Relaxed structures: Pm-3m SrTiO3(100) on P-43m Cu3VSe4(100)

4 cells of SrTiO3(100) on 2 of Cu3VSe4(100), with [001] along [011]; the film is strained by +0.5% and +0.5% in the plane and −0.1% along its normal. The learned potential PET-MAD placed the film on the substrate, for up to three pairs of terminations. DFT then relaxed up to 6 Å on each side of the interface, with the rest of the substrate held and the rest of the film rigid, and the same atoms of each slab alone.

The interface (24 Cu, 60 O, 32 Se, 20 Sr, 20 Ti and 8 V atoms), relaxed in r2SCAN+rVV10:
164
Lattice="5.5464 5.5464 0 -5.5464 5.5464 0 0 0 56" pbc="T T F"
Cu 2.764 2.769 7.526
Se -1.466 4.08 8.619
Se 1.457 7.002 8.616
Se 1.376 1.379 8.674
Se -1.387 9.703 8.674
Cu -0.022 2.81 10.01
Cu -2.738 5.523 10.007
Cu 2.727 5.563 10.008
Cu 0.015 8.27 10.007
V 2.77 8.315 9.982
V 2.768 2.768 10.068
Se 1.412 4.126 11.385
Se -1.422 6.956 11.384
Se 4.125 6.958 11.363
Se 1.412 9.669 11.362
Cu -2.773 2.773 12.79
Cu 2.773 2.773 12.79
Se 1.415 1.415 14.206
Se -1.415 4.131 14.206
Se 4.131 4.131 14.206
Se 1.415 6.962 14.206
V -2.773 2.773 15.564
Cu 0 2.773 15.564
V 2.773 2.773 15.564
Cu -2.773 5.546 15.564
Cu 2.773 5.546 15.564
Cu 0 8.32 15.564
Se -1.415 1.415 16.922
Se -4.131 4.131 16.922
Se 1.415 4.131 16.922
Se -1.415 6.962 16.922
Cu -2.773 2.773 18.337
Cu 2.773 2.773 18.337
Se 1.415 1.415 19.752
Se -1.415 4.131 19.752
Se 4.131 4.131 19.752
Se 1.415 6.962 19.752
V -2.773 2.773 21.11
Cu 0 2.773 21.11
V 2.773 2.773 21.11
Cu -2.773 5.546 21.11
Cu 2.773 5.546 21.11
Cu 0 8.32 21.11
Se -1.415 1.415 22.468
Se -4.131 4.131 22.468
Se 1.415 4.131 22.468
Se -1.415 6.962 22.468
Cu -2.751 2.796 23.861
Cu 2.771 2.771 23.884
Se 1.428 6.975 25.25
Se 1.421 1.422 25.315
Se 4.133 4.134 25.282
Se -1.393 4.154 25.272
V -2.76 2.788 26.598
Cu 2.732 5.532 26.617
Cu -2.721 5.572 26.65
Cu -0.015 8.279 26.617
Cu 0.025 2.825 26.651
V 2.786 2.786 26.673
Se 1.463 4.108 28.037
Se 4.134 6.946 27.957
Se -1.438 7.01 28.037
Se 1.399 9.682 27.956
Cu 2.482 8.03 29.177
O 2.173 7.725 30.946
O -0.509 5.032 31.043
O -0.499 10.588 31.039
O 2.217 2.222 31.06
Sr -0.432 2.27 31.193
Sr 2.267 5.026 31.173
Sr -3.282 5.117 31.193
Sr -0.524 7.819 31.173
Ti 2.273 2.277 32.926
O -1.936 3.646 32.908
Ti -0.501 5.048 32.9
Ti 5.043 5.047 32.902
O 3.655 6.448 32.941
O 0.866 9.168 32.947
O 0.858 3.633 32.985
O 3.628 3.663 32.957
O -4.66 6.401 33.002
O -1.882 6.438 32.978
O 0.894 6.407 32.968
Ti 2.267 7.818 32.996
O -0.533 5.017 34.927
O 5.019 5.022 34.927
O -3.283 7.809 34.934
O 2.266 7.811 34.894
Sr -0.486 2.263 34.953
Sr 2.261 5.011 34.951
Sr -3.283 5.062 34.953
Sr -0.537 7.811 34.951
O 0.871 0.872 36.855
Ti 2.257 2.258 36.855
O -1.903 3.645 36.855
O 0.871 3.645 36.855
O 3.644 3.645 36.855
Ti -0.516 5.032 36.855
Ti 5.03 5.032 36.855
O -1.903 6.418 36.855
O 0.871 6.418 36.855
O 3.644 6.418 36.855
Ti 2.257 7.805 36.855
O 0.871 9.191 36.855
Sr -0.516 2.258 38.805
O 2.257 2.258 38.805
Sr -3.289 5.032 38.805
O -0.516 5.032 38.805
Sr 2.257 5.032 38.805
O 5.03 5.032 38.805
Sr -0.516 7.805 38.805
O 2.257 7.805 38.805
O 0.871 0.872 40.754
Ti 2.257 2.258 40.754
O -1.903 3.645 40.754
O 0.871 3.645 40.754
O 3.644 3.645 40.754
Ti -0.516 5.032 40.754
Ti 5.03 5.032 40.754
O -1.903 6.418 40.754
O 0.871 6.418 40.754
O 3.644 6.418 40.754
Ti 2.257 7.805 40.754
O 0.871 9.191 40.754
Sr -0.516 2.258 42.703
O 2.257 2.258 42.703
Sr -3.289 5.032 42.703
O -0.516 5.032 42.703
Sr 2.257 5.032 42.703
O 5.03 5.032 42.703
Sr -0.516 7.805 42.703
O 2.257 7.805 42.703
Ti 2.192 2.26 44.621
O -1.868 3.641 44.637
O 0.903 3.643 44.636
Ti -0.581 5.033 44.621
Ti 4.965 5.033 44.621
O -4.641 6.415 44.637
O -1.87 6.416 44.636
O 0.906 6.415 44.637
O 3.677 6.416 44.636
Ti 2.192 7.806 44.621
O -1.868 9.188 44.637
O 0.903 9.189 44.636
O -0.485 5.028 46.583
O -3.258 7.801 46.583
O 2.288 7.801 46.583
O -0.485 10.574 46.583
Sr -0.568 2.261 46.686
Sr -3.341 5.035 46.686
Sr 2.205 5.035 46.686
Sr -0.568 7.808 46.686
Ti 2.163 2.264 48.419
Ti -0.611 5.037 48.419
Ti 4.936 5.037 48.419
Ti 2.163 7.811 48.419
O -1.838 3.649 48.509
O 0.932 3.633 48.506
O -4.611 6.422 48.509
O -1.841 6.406 48.506
O 0.935 6.422 48.509
O 3.705 6.406 48.506
O -1.838 9.195 48.509
O 0.932 9.179 48.506

The strained slab of Pm-3m SrTiO3(100) alone (60 O, 20 Sr and 20 Ti atoms), relaxed in r2SCAN+rVV10:
100
Lattice="5.5464 5.5464 0 -5.5464 5.5464 0 0 0 30.72" pbc="T T F"
O -0.508 5.036 6.614
O -3.281 7.809 6.614
O 2.265 7.809 6.614
O -0.508 10.582 6.614
Sr -0.509 2.267 6.835
Sr -3.282 5.04 6.835
Sr 2.264 5.04 6.835
Sr -0.509 7.813 6.835
Ti 2.264 2.266 8.512
Ti -0.51 5.039 8.512
Ti 5.037 5.039 8.512
Ti 2.264 7.813 8.512
O -1.895 3.65 8.557
O 0.878 3.65 8.557
O -4.668 6.423 8.557
O -1.895 6.423 8.557
O 0.878 6.423 8.557
O 3.651 6.423 8.557
O -1.895 9.197 8.557
O 0.878 9.197 8.557
O -0.508 5.037 10.512
O -3.282 7.81 10.512
O 2.265 7.81 10.512
O -0.509 10.583 10.512
Sr -0.508 2.267 10.562
Sr -3.281 5.04 10.562
Sr 2.265 5.04 10.562
Sr -0.508 7.813 10.562
O 0.878 0.878 12.448
Ti 2.265 2.264 12.448
O -1.895 3.651 12.448
O 0.878 3.651 12.448
O 3.651 3.651 12.448
Ti -0.509 5.038 12.448
Ti 5.038 5.038 12.448
O -1.895 6.424 12.448
O 0.878 6.424 12.448
O 3.651 6.424 12.448
Ti 2.265 7.811 12.448
O 0.878 9.198 12.448
Sr -0.509 2.264 14.397
O 2.265 2.264 14.397
Sr -3.282 5.038 14.397
O -0.509 5.038 14.397
Sr 2.265 5.038 14.397
O 5.038 5.038 14.397
Sr -0.509 7.811 14.397
O 2.265 7.811 14.397
O 0.878 0.878 16.346
Ti 2.265 2.264 16.346
O -1.895 3.651 16.346
O 0.878 3.651 16.346
O 3.651 3.651 16.346
Ti -0.509 5.038 16.346
Ti 5.038 5.038 16.346
O -1.895 6.424 16.346
O 0.878 6.424 16.346
O 3.651 6.424 16.346
Ti 2.265 7.811 16.346
O 0.878 9.198 16.346
Sr -0.509 2.264 18.296
O 2.265 2.264 18.296
Sr -3.282 5.038 18.296
O -0.509 5.038 18.296
Sr 2.265 5.038 18.296
O 5.038 5.038 18.296
Sr -0.509 7.811 18.296
O 2.265 7.811 18.296
Ti 2.199 2.266 20.213
O -1.86 3.648 20.23
O 0.911 3.649 20.229
Ti -0.574 5.04 20.213
Ti 4.973 5.04 20.213
O -4.633 6.421 20.23
O -1.862 6.422 20.229
O 0.913 6.421 20.23
O 3.684 6.422 20.229
Ti 2.199 7.813 20.213
O -1.86 9.194 20.23
O 0.911 9.195 20.229
O -0.478 5.034 22.176
O -3.251 7.807 22.176
O 2.296 7.807 22.176
O -0.478 10.58 22.176
Sr -0.56 2.268 22.278
Sr -3.333 5.041 22.278
Sr 2.213 5.041 22.278
Sr -0.56 7.814 22.278
Ti 2.17 2.27 24.012
Ti -0.603 5.044 24.012
Ti 4.943 5.044 24.012
Ti 2.17 7.817 24.012
O 0.939 3.639 24.099
O -1.831 3.655 24.101
O -4.604 6.428 24.101
O -1.834 6.412 24.099
O 0.943 6.428 24.101
O 3.712 6.412 24.099
O -1.831 9.202 24.101
O 0.939 9.186 24.099

The interface (24 Cu, 60 O, 32 Se, 20 Sr, 20 Ti and 8 V atoms), relaxed in r2SCAN+rVV10:
164
Lattice="5.5464 5.5464 0 -5.5464 5.5464 0 0 0 56" pbc="T T F"
Cu 2.764 2.769 7.563
Se 1.376 1.379 8.711
Se -1.466 4.08 8.656
Se 1.457 7.002 8.653
Se -1.387 9.703 8.711
Cu -0.022 2.81 10.047
Cu -2.738 5.523 10.044
Cu 2.727 5.563 10.046
Cu 0.015 8.27 10.045
V 2.77 8.315 10.019
V 2.768 2.768 10.106
Se 1.412 4.126 11.422
Se -1.422 6.956 11.421
Se 4.125 6.958 11.4
Se 1.412 9.669 11.399
Cu -2.773 2.773 12.828
Cu 2.773 2.773 12.828
Se 1.415 1.415 14.243
Se -1.415 4.131 14.243
Se 4.131 4.131 14.243
Se 1.415 6.962 14.243
V -2.773 2.773 15.601
Cu 0 2.773 15.601
V 2.773 2.773 15.601
Cu -2.773 5.546 15.601
Cu 2.773 5.546 15.601
Cu 0 8.32 15.601
Se -1.415 1.415 16.959
Se -4.131 4.131 16.959
Se 1.415 4.131 16.959
Se -1.415 6.962 16.959
Cu -2.773 2.773 18.374
Cu 2.773 2.773 18.374
Se 1.415 1.415 19.79
Se -1.415 4.131 19.79
Se 4.131 4.131 19.79
Se 1.415 6.962 19.79
V -2.773 2.773 21.148
Cu 0 2.773 21.148
V 2.773 2.773 21.148
Cu -2.773 5.546 21.148
Cu 2.773 5.546 21.148
Cu 0 8.32 21.148
Se -1.415 1.415 22.506
Se -4.131 4.131 22.506
Se 1.415 4.131 22.506
Se -1.415 6.962 22.506
Cu -2.771 2.776 23.896
Cu 2.778 2.779 23.926
Se 1.42 1.428 25.345
Se -1.404 4.147 25.292
Se 4.129 4.138 25.347
Se 1.41 6.962 25.301
V -2.771 2.787 26.621
Cu 0.026 2.838 26.687
V 2.776 2.781 26.724
Cu 2.725 5.535 26.694
Cu -2.714 5.58 26.681
Cu -0.019 8.279 26.688
Se -1.396 1.416 27.978
Se -4.148 4.168 27.968
Se 1.458 4.101 28.092
Se -1.445 7.005 28.087
Cu -2.757 2.814 29.194
O -0.038 2.761 30.989
Ti 1.189 4.124 31.001
O -2.812 5.536 30.982
O -0.022 5.511 30.958
O 2.76 5.543 30.995
O 5.508 5.542 30.991
Ti -1.587 6.899 31.004
O -2.802 8.28 31.035
O -0.026 8.332 30.993
O 2.736 8.313 31.038
Ti 4.085 6.784 31.067
Ti 1.2 9.672 31.066
Sr 1.295 1.376 32.831
Sr -1.492 4.131 32.8
Sr 4.014 4.08 32.84
Sr 1.267 6.881 32.786
O 1.321 4.153 32.888
O -1.418 6.888 32.887
O 4.122 6.901 32.902
O 1.327 9.703 32.9
O 2.665 2.696 34.822
O -0.109 2.8 34.842
Ti 1.267 4.126 34.843
O -2.78 5.472 34.845
O 2.767 5.471 34.844
Ti -1.497 6.883 34.843
O 2.665 8.241 34.835
O -0.109 8.349 34.841
O -0.006 0.024 34.857
O -0.008 5.572 34.854
Ti 4.037 6.898 34.86
Ti 1.26 9.675 34.86
Sr 1.311 1.358 36.779
Sr -1.462 4.131 36.779
O 1.311 4.131 36.779
Sr 4.084 4.131 36.779
O -1.462 6.904 36.779
Sr 1.311 6.904 36.779
O 4.084 6.905 36.779
O 1.311 9.678 36.779
O -0.075 2.745 38.728
O 2.698 2.745 38.728
Ti 1.311 4.131 38.728
O -2.849 5.518 38.728
O -0.075 5.518 38.728
O 2.698 5.518 38.728
O 5.471 5.518 38.728
Ti -1.462 6.904 38.728
Ti 4.084 6.905 38.728
O -0.075 8.291 38.728
O 2.698 8.291 38.728
Ti 1.311 9.678 38.728
Sr 1.311 1.358 40.677
Sr -1.462 4.131 40.677
O 1.311 4.131 40.677
Sr 4.084 4.131 40.677
O -1.462 6.904 40.677
Sr 1.311 6.904 40.677
O 4.084 6.905 40.677
O 1.311 9.678 40.677
O -0.075 2.745 42.626
O 2.698 2.745 42.626
Ti 1.311 4.131 42.626
O -2.849 5.518 42.626
O -0.075 5.518 42.626
O 2.698 5.518 42.626
O 5.471 5.518 42.626
Ti -1.462 6.904 42.626
Ti 4.084 6.905 42.626
O -0.075 8.291 42.626
O 2.698 8.291 42.626
Ti 1.311 9.678 42.626
Sr 1.318 1.363 44.512
Sr -1.456 4.136 44.512
Sr 4.091 4.136 44.512
Sr 1.318 6.909 44.512
O 1.309 4.128 44.555
O -1.464 6.901 44.555
O 4.082 6.901 44.555
O 1.309 9.674 44.555
O -0.076 2.742 46.516
O 2.698 2.744 46.516
O -2.849 5.515 46.516
O -0.075 5.518 46.516
O 2.697 5.515 46.516
O 5.472 5.518 46.516
O -0.076 8.288 46.516
O 2.698 8.291 46.516
Ti 1.326 4.141 46.563
Ti -1.448 6.915 46.563
Ti 4.099 6.915 46.563
Ti 1.326 9.688 46.563
Sr 1.326 1.368 48.237
Sr -1.447 4.142 48.237
Sr 4.099 4.142 48.237
Sr 1.326 6.915 48.237
O 1.306 4.125 48.456
O -1.467 6.898 48.456
O 4.079 6.898 48.456
O 1.306 9.671 48.456

The strained slab of Pm-3m SrTiO3(100) alone (60 O, 20 Sr and 20 Ti atoms), relaxed in r2SCAN+rVV10:
100
Lattice="5.5464 5.5464 0 -5.5464 5.5464 0 0 0 30.72" pbc="T T F"
O -0.004 2.76 6.628
O -2.786 5.54 6.625
O -0.012 5.513 6.627
O 2.761 5.54 6.625
O -2.778 8.293 6.629
O -0.005 8.306 6.628
O 2.768 8.293 6.628
O -0.012 11.059 6.626
Ti 1.229 4.141 6.703
Ti -1.544 6.913 6.703
Ti 4.003 6.913 6.703
Ti 1.229 9.687 6.703
Sr 1.277 1.368 8.43
Sr -1.496 4.138 8.429
Sr 4.051 4.138 8.43
Sr 1.278 6.914 8.429
O 1.346 4.143 8.54
O -1.427 6.911 8.54
O 4.119 6.911 8.54
O 1.346 9.689 8.54
O 0.016 0.042 10.495
O 2.662 2.688 10.492
O -0.111 2.819 10.491
Ti 1.26 4.143 10.504
O -2.757 5.464 10.495
O 2.79 5.464 10.495
O 0.016 5.589 10.495
Ti -1.513 6.91 10.505
Ti 4.034 6.91 10.504
O 2.662 8.234 10.491
O -0.111 8.366 10.491
Ti 1.26 9.69 10.505
Sr 1.316 1.367 12.427
Sr -1.458 4.14 12.427
O 1.316 4.14 12.427
Sr 4.089 4.14 12.427
O -1.458 6.913 12.427
Sr 1.316 6.913 12.427
O 4.089 6.913 12.427
O 1.316 9.686 12.427
O -0.071 2.753 14.376
O 2.702 2.753 14.376
Ti 1.316 4.14 14.376
O -2.844 5.527 14.376
O -0.071 5.527 14.376
O 2.702 5.527 14.376
O 5.476 5.527 14.376
Ti -1.458 6.913 14.376
Ti 4.089 6.913 14.376
O -0.071 8.3 14.376
O 2.702 8.3 14.376
Ti 1.316 9.686 14.376
Sr 1.316 1.367 16.325
Sr -1.458 4.14 16.325
O 1.316 4.14 16.325
Sr 4.089 4.14 16.325
O -1.458 6.913 16.325
Sr 1.316 6.913 16.325
O 4.089 6.913 16.325
O 1.316 9.686 16.325
O -0.071 2.753 18.274
O 2.702 2.753 18.274
Ti 1.316 4.14 18.274
O -2.844 5.527 18.274
O -0.071 5.527 18.274
O 2.702 5.527 18.274
O 5.476 5.527 18.274
Ti -1.458 6.913 18.274
Ti 4.089 6.913 18.274
O -0.071 8.3 18.274
O 2.702 8.3 18.274
Ti 1.316 9.686 18.274
Sr 1.322 1.371 20.16
Sr -1.451 4.144 20.16
O 1.314 4.136 20.204
Sr 4.095 4.144 20.16
O -1.46 6.91 20.204
Sr 1.322 6.918 20.16
O 4.087 6.91 20.204
O 1.314 9.683 20.204
O -0.071 2.75 22.165
O 2.703 2.753 22.164
Ti 1.33 4.15 22.211
O -2.845 5.524 22.165
O -0.07 5.526 22.164
O 2.702 5.524 22.165
O 5.476 5.526 22.164
Ti -1.443 6.923 22.211
Ti 4.103 6.923 22.211
O -0.072 8.297 22.165
O 2.703 8.299 22.164
Ti 1.33 9.696 22.211
Sr 1.33 1.377 23.885
Sr -1.443 4.15 23.885
Sr 4.104 4.15 23.885
Sr 1.33 6.924 23.885
O 1.31 4.133 24.104
O -1.463 6.907 24.104
O 4.083 6.907 24.104
O 1.31 9.68 24.104
